Relaxed structures from a DFT study of Ga on Si's site at the stacking fault on (001) in TiSi2 (Fddd)

They can include metastable forms and reference structures, such as a clean host or a free molecule. Learned potentials proposed many of the starting structures, and made any amorphous part.

A guest at one site (GaSi71Ti36), relaxed in r2SCAN:
108
Lattice="7.1151 4.1322 0 -7.1573 4.1322 0 -1.1788 -2.0661 25.6527" pbc="T T T"
Si 1.159 0.674 1.022
Ti -1.2 2.067 1.025
Ti 3.558 2.067 1.024
Si -3.562 3.457 1.022
Si 1.196 3.457 1.022
Si 5.953 3.458 1.022
Si -1.241 4.807 1.022
Si 3.517 4.807 1.022
Ti 1.158 6.199 1.025
Ti -0.024 4.131 3.149
Si 0.015 1.39 3.153
Si -2.418 2.74 3.154
Si 2.341 2.74 3.154
Ti -4.782 4.13 3.15
Ti 4.733 4.13 3.15
Si -2.385 5.523 3.154
Si 2.373 5.522 3.154
Si -0.06 6.872 3.154
Ti -0.001 0 5.282
Si -2.362 1.387 5.28
Si 2.395 1.386 5.279
Si -4.798 2.741 5.28
Si -0.043 2.741 5.279
Si 4.716 2.741 5.28
Ti -2.4 4.132 5.282
Ti 2.357 4.132 5.284
Si -0.004 5.518 5.28
Si -1.23 0.674 7.416
Ti -3.582 2.061 7.397
Ti 1.176 2.066 7.395
Si -5.929 3.458 7.412
Si -1.171 3.456 7.415
Si 3.587 3.456 7.415
Si -3.629 4.803 7.414
Si 1.126 4.802 7.419
Ti -1.223 6.195 7.399
Si 1.146 0.694 9.54
Si -3.547 3.435 9.543
Ti -1.2 2.067 9.567
Ti 3.557 2.064 9.56
Si 1.212 3.434 9.559
Si 5.96 3.435 9.552
Si -1.239 4.823 9.556
Si 3.511 4.819 9.555
Ti 1.164 6.2 9.562
Ti -4.794 4.122 11.636
Si 0.02 1.329 11.705
Si -2.425 2.811 11.717
Si 2.355 2.775 11.72
Ti -0.016 4.121 11.685
Ti 4.741 4.137 11.683
Si -2.367 5.478 11.689
Si 2.373 5.459 11.705
Si -0.051 6.934 11.699
Si -1.211 0.742 13.857
Ti -3.578 2.023 13.883
Ti 1.151 2.088 13.89
Si -5.926 3.405 13.85
Si -1.204 3.41 13.871
Si 3.582 3.422 13.859
Ga -3.605 4.828 13.855
Si 1.139 4.87 13.858
Ti -1.188 6.221 13.881
Ti -0.003 -0.002 16
Si -2.346 1.379 16.016
Si 2.383 1.385 16.036
Si -4.79 2.777 16.004
Si -0.05 2.764 16.019
Si 4.712 2.753 15.998
Ti -2.38 4.129 16.049
Ti 2.36 4.137 15.997
Si 0.012 5.509 16.015
Si -4.731 1.394 18.146
Si -7.186 2.742 18.149
Si 2.326 2.742 18.149
Ti -2.378 0 18.166
Si 0.029 1.392 18.153
Si -2.43 2.735 18.164
Ti -4.776 4.134 18.176
Ti -0.026 4.134 18.172
Si -2.377 5.531 18.161
Si -1.161 -0.675 20.288
Si -3.598 0.679 20.287
Si 1.158 0.679 20.289
Ti -5.958 2.066 20.284
Ti -1.201 2.065 20.29
Ti 3.554 2.067 20.287
Si -3.559 3.457 20.292
Si 1.196 3.459 20.289
Si -1.24 4.813 20.292
Si -1.217 0.675 22.416
Ti -3.577 2.067 22.419
Ti 1.179 2.068 22.419
Si -5.942 3.458 22.414
Si -1.185 3.459 22.416
Si 3.573 3.459 22.415
Si -3.616 4.808 22.416
Si 1.141 4.808 22.414
Ti -1.22 6.201 22.42
Ti -0.002 -0.001 24.545
Si -2.361 1.392 24.547
Si 2.396 1.392 24.547
Si -4.798 2.741 24.547
Si -0.04 2.741 24.548
Si 4.717 2.741 24.548
Ti -2.402 4.131 24.545
Ti 2.355 4.131 24.545
Si -0.003 5.524 24.547

A guest at one site (GaSi71Ti36), relaxed in r2SCAN:
108
Lattice="7.1151 4.1322 0 -7.1573 4.1322 0 -1.1788 -2.0661 25.6527" pbc="T T T"
Si 1.162 0.674 1.023
Ti -1.197 2.067 1.027
Ti 3.56 2.067 1.026
Si -3.559 3.457 1.024
Si 1.198 3.457 1.024
Si 5.955 3.457 1.024
Si -1.239 4.806 1.024
Si 3.519 4.806 1.024
Ti 1.16 6.199 1.027
Si 0.016 1.388 3.155
Si -2.416 2.738 3.156
Si 2.342 2.738 3.156
Ti -4.78 4.128 3.152
Ti -0.023 4.128 3.151
Ti 4.735 4.128 3.152
Si -2.384 5.52 3.155
Si 2.374 5.52 3.156
Si -0.058 6.87 3.156
Ti 0.001 -0.002 5.285
Si -2.361 1.384 5.282
Si 2.397 1.385 5.28
Si -4.797 2.739 5.282
Si -0.04 2.739 5.28
Si 4.717 2.738 5.282
Ti -2.399 4.13 5.283
Ti 2.359 4.13 5.285
Si -0.004 5.516 5.281
Si -1.231 0.667 7.416
Ti -3.581 2.06 7.399
Ti 1.176 2.059 7.397
Si -5.928 3.453 7.416
Si -1.171 3.454 7.414
Si 3.587 3.453 7.417
Si -3.631 4.8 7.415
Si 1.127 4.801 7.418
Ti -1.224 6.191 7.399
Si 1.152 0.687 9.55
Ti -1.201 2.062 9.56
Ti 3.561 2.061 9.563
Si -3.55 3.433 9.553
Si 1.206 3.431 9.55
Si 5.964 3.431 9.556
Si -1.246 4.816 9.552
Si 3.51 4.818 9.555
Ti 1.159 6.194 9.566
Si 0.009 1.326 11.694
Si -2.418 2.797 11.703
Si 2.351 2.794 11.694
Ti -4.781 4.128 11.673
Ti -0.019 4.121 11.678
Ti 4.734 4.126 11.683
Si -2.384 5.457 11.71
Si 2.373 5.464 11.71
Si -0.057 6.927 11.71
Ti 1.161 2.087 13.833
Si -3.606 4.852 13.832
Si -1.221 0.741 13.853
Ti -3.585 2.066 13.884
Si -5.942 3.42 13.867
Si -1.186 3.398 13.852
Si 3.56 3.395 13.874
Si 1.133 4.873 13.853
Ti -1.224 6.206 13.886
Ti -0.042 -0.018 16.002
Si -2.351 1.385 16.01
Ga 2.37 1.373 16.01
Si -4.81 2.783 16.021
Si -0.033 2.755 15.998
Si 4.719 2.783 16.013
Ti -2.375 4.119 15.995
Ti 2.353 4.172 16.003
Si 0.006 5.511 16.01
Si 0.048 1.393 18.14
Si -2.398 5.526 18.135
Ti -2.37 0.011 18.168
Si -4.726 1.4 18.157
Si -7.187 2.74 18.156
Si -2.431 2.744 18.153
Si 2.335 2.765 18.169
Ti -4.773 4.12 18.21
Ti -0.027 4.136 18.165
Si -1.158 -0.674 20.287
Si -3.592 0.681 20.291
Si 1.163 0.686 20.298
Ti -5.954 2.071 20.288
Ti -1.194 2.068 20.282
Ti 3.559 2.067 20.289
Si -3.551 3.456 20.3
Si 1.197 3.461 20.288
Si -1.238 4.819 20.282
Si -1.213 0.679 22.416
Ti -3.573 2.068 22.424
Ti 1.183 2.071 22.423
Si -5.939 3.46 22.419
Si -1.181 3.462 22.413
Si 3.577 3.46 22.416
Si -3.613 4.809 22.42
Si 1.144 4.81 22.417
Ti -1.217 6.202 22.42
Ti 0.001 0 24.547
Si -2.358 1.392 24.55
Si 2.399 1.392 24.55
Si -4.795 2.742 24.549
Si -0.038 2.741 24.549
Si 4.72 2.741 24.549
Ti -2.399 4.131 24.547
Ti 2.358 4.131 24.546
Si 0 5.524 24.549

A guest at one site (GaSi71Ti36), relaxed in r2SCAN:
108
Lattice="7.1151 4.1322 0 -7.1573 4.1322 0 -1.1788 -2.0661 25.6527" pbc="T T T"
Si 1.159 0.672 1.027
Ti -1.2 2.065 1.028
Ti 3.557 2.066 1.029
Si -3.563 3.456 1.026
Si 1.196 3.456 1.026
Si 5.953 3.455 1.025
Si -1.241 4.806 1.025
Si 3.516 4.804 1.026
Ti 1.157 6.197 1.029
Si 0.014 1.388 3.157
Si -2.418 2.738 3.158
Si 2.34 2.739 3.158
Ti -4.782 4.128 3.154
Ti -0.025 4.128 3.154
Ti 4.733 4.129 3.154
Si -2.386 5.52 3.157
Si 2.372 5.521 3.157
Si -0.06 6.871 3.157
Ti -0.001 -0.002 5.287
Si -2.363 1.385 5.283
Si 2.395 1.386 5.283
Si -4.8 2.739 5.283
Si -0.042 2.739 5.283
Si 4.715 2.739 5.283
Ti -2.4 4.131 5.286
Ti 2.357 4.131 5.286
Si -0.005 5.518 5.283
Si -1.232 0.671 7.418
Ti -3.582 2.062 7.4
Ti 1.176 2.062 7.4
Si -5.928 3.455 7.417
Si -1.171 3.455 7.417
Si 3.586 3.455 7.417
Si -3.632 4.803 7.418
Si 1.126 4.803 7.418
Ti -1.225 6.194 7.4
Si 1.152 0.688 9.554
Ti -1.2 2.065 9.564
Ti 3.559 2.065 9.565
Si -3.551 3.435 9.553
Si 1.206 3.436 9.555
Si 5.963 3.436 9.553
Si -1.248 4.82 9.555
Si 3.509 4.821 9.553
Ti 1.16 6.196 9.565
Si 0.016 1.332 11.702
Si -2.415 2.801 11.705
Si 2.346 2.804 11.707
Ti -4.776 4.132 11.678
Ti -0.02 4.13 11.68
Ti 4.735 4.129 11.677
Si -2.384 5.463 11.705
Si 2.376 5.463 11.706
Si -0.054 6.931 11.701
Si -1.227 0.742 13.839
Si -5.94 3.399 13.845
Ti -3.583 2.073 13.883
Ti 1.177 2.066 13.877
Si -1.188 3.406 13.856
Si 3.575 3.398 13.862
Si -3.615 4.871 13.855
Si 1.143 4.862 13.855
Ti -1.223 6.207 13.871
Ti -0.004 0.025 15.947
Si -2.348 1.382 16.005
Si 2.406 1.384 16.005
Si -4.82 2.772 16.019
Si -0.045 2.76 16.004
Si 4.735 2.77 16.019
Ti -2.404 4.134 16.002
Ti 2.366 4.139 16
Si 0.003 5.492 15.984
Si 0.037 1.374 18.138
Si -2.426 2.74 18.15
Si 2.33 2.747 18.147
Ga -7.155 2.76 18.145
Si -2.376 5.522 18.149
Ti -2.401 0.021 18.17
Si -4.744 1.412 18.158
Ti -0.016 4.105 18.162
Ti -4.732 4.162 18.166
Si -1.175 -0.668 20.311
Si -3.596 0.682 20.293
Si 1.158 0.661 20.275
Ti -5.943 2.055 20.328
Ti -1.192 2.07 20.281
Ti 3.555 2.064 20.28
Si -3.554 3.456 20.292
Si 1.203 3.456 20.29
Si -1.22 4.832 20.276
Si -1.218 0.676 22.415
Ti -3.582 2.066 22.424
Ti 1.177 2.062 22.416
Si -5.946 3.459 22.426
Si -1.188 3.459 22.41
Si 3.573 3.455 22.417
Si -3.616 4.807 22.414
Si 1.141 4.798 22.428
Ti -1.219 6.197 22.427
Si 2.395 1.39 24.549
Si -0.042 2.739 24.547
Ti -2.401 4.13 24.547
Ti -0.004 -0.002 24.551
Si -2.362 1.391 24.551
Si -4.798 2.74 24.553
Si 4.716 2.739 24.551
Ti 2.356 4.128 24.552
Si -0.001 5.522 24.554

A guest at one site (GaSi71Ti36), relaxed in r2SCAN:
108
Lattice="7.1151 4.1322 0 -7.1573 4.1322 0 -1.1788 -2.0661 25.6527" pbc="T T T"
Si 1.161 0.674 1.024
Ti -1.201 2.062 1.026
Ti 3.56 2.064 1.036
Si -3.564 3.459 1.02
Si 1.197 3.455 1.027
Si 5.95 3.459 1.036
Si -1.24 4.797 1.038
Si 3.517 4.808 1.025
Ti 1.154 6.197 1.032
Si 0.014 1.388 3.159
Si -2.419 2.739 3.157
Si 2.339 2.738 3.16
Ti -4.781 4.128 3.155
Ti -0.023 4.126 3.16
Ti 4.732 4.129 3.159
Si -2.383 5.519 3.164
Si 2.372 5.521 3.16
Si -0.06 6.871 3.162
Ti -0.001 -0.002 5.29
Si -2.362 1.385 5.286
Si 2.395 1.384 5.286
Si -4.799 2.739 5.286
Si -0.042 2.738 5.287
Si 4.716 2.738 5.287
Ti -2.4 4.129 5.29
Ti 2.357 4.13 5.289
Si -0.006 5.517 5.287
Si -1.232 0.67 7.422
Ti -3.582 2.06 7.404
Ti 1.176 2.06 7.404
Si -5.929 3.453 7.42
Si -1.171 3.454 7.421
Si 3.586 3.454 7.421
Si -3.632 4.802 7.421
Si 1.126 4.801 7.421
Ti -1.224 6.192 7.404
Si 1.152 0.687 9.558
Ti -1.199 2.062 9.568
Ti 3.559 2.063 9.568
Si -3.551 3.434 9.557
Si 1.206 3.434 9.557
Si 5.964 3.434 9.557
Si -1.248 4.819 9.558
Si 3.51 4.818 9.558
Ti 1.159 6.195 9.568
Si 0.016 1.329 11.708
Si -2.414 2.8 11.706
Si 2.343 2.8 11.706
Ti -4.778 4.128 11.682
Ti -0.021 4.129 11.682
Ti 4.737 4.128 11.682
Si -2.383 5.461 11.708
Si 2.374 5.461 11.708
Si -0.057 6.932 11.706
Si -1.218 0.736 13.854
Ti -3.581 2.069 13.88
Ti 1.175 2.07 13.88
Si -5.946 3.399 13.857
Si -1.186 3.398 13.857
Si 3.57 3.399 13.856
Si -3.619 4.868 13.854
Si 1.138 4.87 13.853
Ti -1.223 6.201 13.88
Ti -0.003 0.003 15.997
Si -2.354 1.379 16.005
Si 2.403 1.381 16.002
Si -4.809 2.762 16.006
Si -0.051 2.762 16.009
Si 4.707 2.764 16.004
Ti -2.403 4.133 15.992
Ti 2.353 4.137 15.991
Si 0.003 5.51 16.006
Si -4.728 1.397 18.143
Si -7.186 2.745 18.147
Si -2.429 2.743 18.146
Si 2.319 2.749 18.133
Si -2.369 5.523 18.134
Ti -2.38 0.002 18.159
Si 0.031 1.392 18.151
Ti -4.778 4.14 18.154
Ti -0.024 4.138 18.165
Ti 3.556 2.088 20.231
Si -1.158 -0.668 20.278
Si -3.592 0.679 20.278
Si 1.19 0.687 20.294
Ti -5.96 2.067 20.283
Ti -1.191 2.073 20.282
Si -3.56 3.442 20.261
Si 1.202 3.463 20.28
Si -1.253 4.819 20.294
Si -1.215 0.681 22.411
Ti -3.574 2.04 22.411
Ti 1.156 2.086 22.42
Si 3.58 3.438 22.401
Si -5.947 3.456 22.412
Si -1.199 3.474 22.423
Ga -3.59 4.824 22.412
Si 1.145 4.808 22.414
Ti -1.177 6.226 22.416
Ti -0.002 -0.003 24.542
Si 4.716 2.725 24.537
Si -4.779 2.762 24.536
Ti 2.365 4.136 24.543
Si -2.354 1.393 24.55
Si 2.384 1.399 24.57
Si -0.039 2.744 24.553
Ti -2.384 4.12 24.592
Si 0.004 5.523 24.552

A guest at one site (GaSi71Ti36), relaxed in r2SCAN:
108
Lattice="7.1151 4.1322 0 -7.1573 4.1322 0 -1.1788 -2.0661 25.6527" pbc="T T T"
Si 1.157 0.668 1.029
Ti -1.197 2.067 1.024
Si -3.563 3.458 1.029
Si 1.211 3.45 1.013
Si 5.926 3.451 1.012
Si -1.244 4.803 1.027
Si 3.517 4.822 1.046
Ti 1.15 6.194 1.025
Ti 3.559 2.046 1.073
Si 0.014 1.387 3.157
Si -2.416 2.738 3.161
Si 2.341 2.744 3.17
Ti -4.778 4.131 3.159
Ti -0.019 4.128 3.153
Ti 4.735 4.126 3.163
Si -2.376 5.516 3.171
Si 2.372 5.522 3.158
Si -0.06 6.875 3.153
Ti 0 -0.002 5.289
Si -2.361 1.386 5.288
Si 2.396 1.386 5.289
Si -4.798 2.74 5.288
Si -0.04 2.74 5.287
Si 4.717 2.737 5.292
Ti -2.398 4.129 5.295
Ti 2.358 4.132 5.293
Si -0.003 5.519 5.284
Si -1.23 0.67 7.423
Ti -3.581 2.061 7.405
Ti 1.177 2.062 7.406
Si -5.927 3.455 7.422
Si -1.169 3.454 7.424
Si 3.588 3.454 7.423
Si -3.63 4.804 7.424
Si 1.126 4.803 7.423
Ti -1.222 6.193 7.406
Si 1.154 0.687 9.559
Ti -1.197 2.063 9.57
Ti 3.561 2.064 9.57
Si -3.549 3.435 9.559
Si 1.208 3.435 9.559
Si 5.965 3.435 9.559
Si -1.245 4.82 9.56
Si 3.512 4.82 9.56
Ti 1.161 6.196 9.57
Si 0.019 1.33 11.71
Si -2.412 2.801 11.708
Si 2.345 2.801 11.708
Ti -4.776 4.13 11.684
Ti -0.018 4.129 11.684
Ti 4.739 4.13 11.684
Si -2.381 5.462 11.71
Si 2.376 5.462 11.71
Si -0.055 6.933 11.708
Si -1.217 0.737 13.856
Ti -3.579 2.07 13.882
Ti 1.179 2.07 13.881
Si -5.942 3.4 13.858
Si -1.186 3.4 13.858
Si 3.573 3.399 13.858
Si -3.616 4.87 13.856
Si 1.141 4.87 13.856
Ti -1.222 6.203 13.882
Ti 0 0.004 15.995
Si -2.352 1.379 16.007
Si 2.406 1.381 16.006
Si -4.806 2.764 16.008
Si -0.047 2.765 16.006
Si 4.709 2.765 16.008
Ti -2.401 4.136 15.997
Ti 2.356 4.137 15.995
Si 0.006 5.513 16.005
Si -4.723 1.397 18.147
Si 0.033 1.397 18.141
Si -7.185 2.745 18.145
Si -2.428 2.744 18.144
Si 2.327 2.746 18.14
Si -2.366 5.529 18.144
Ti -2.376 0.006 18.163
Ti -4.773 4.138 18.158
Ti -0.019 4.14 18.157
Si -1.159 -0.673 20.283
Si -3.592 0.679 20.287
Si 1.167 0.679 20.271
Ti -5.955 2.073 20.28
Ti -1.195 2.069 20.274
Ti 3.556 2.07 20.27
Si -3.558 3.458 20.282
Si 1.199 3.469 20.268
Si -1.237 4.815 20.28
Si -1.221 0.679 22.406
Ti -3.585 2.065 22.416
Ti 1.164 2.081 22.367
Si 3.556 3.439 22.422
Si -5.939 3.475 22.421
Si -1.183 3.456 22.404
Si -3.601 4.803 22.388
Si 1.137 4.808 22.407
Ti -1.217 6.203 22.417
Ti -0.043 -0.025 24.543
Si -2.363 1.393 24.544
Ga 2.371 1.376 24.545
Si -0.023 2.726 24.535
Si 4.724 2.744 24.546
Ti -2.376 4.114 24.538
Ti 2.354 4.161 24.547
Si -0.002 5.52 24.547
Si -4.802 2.762 24.556
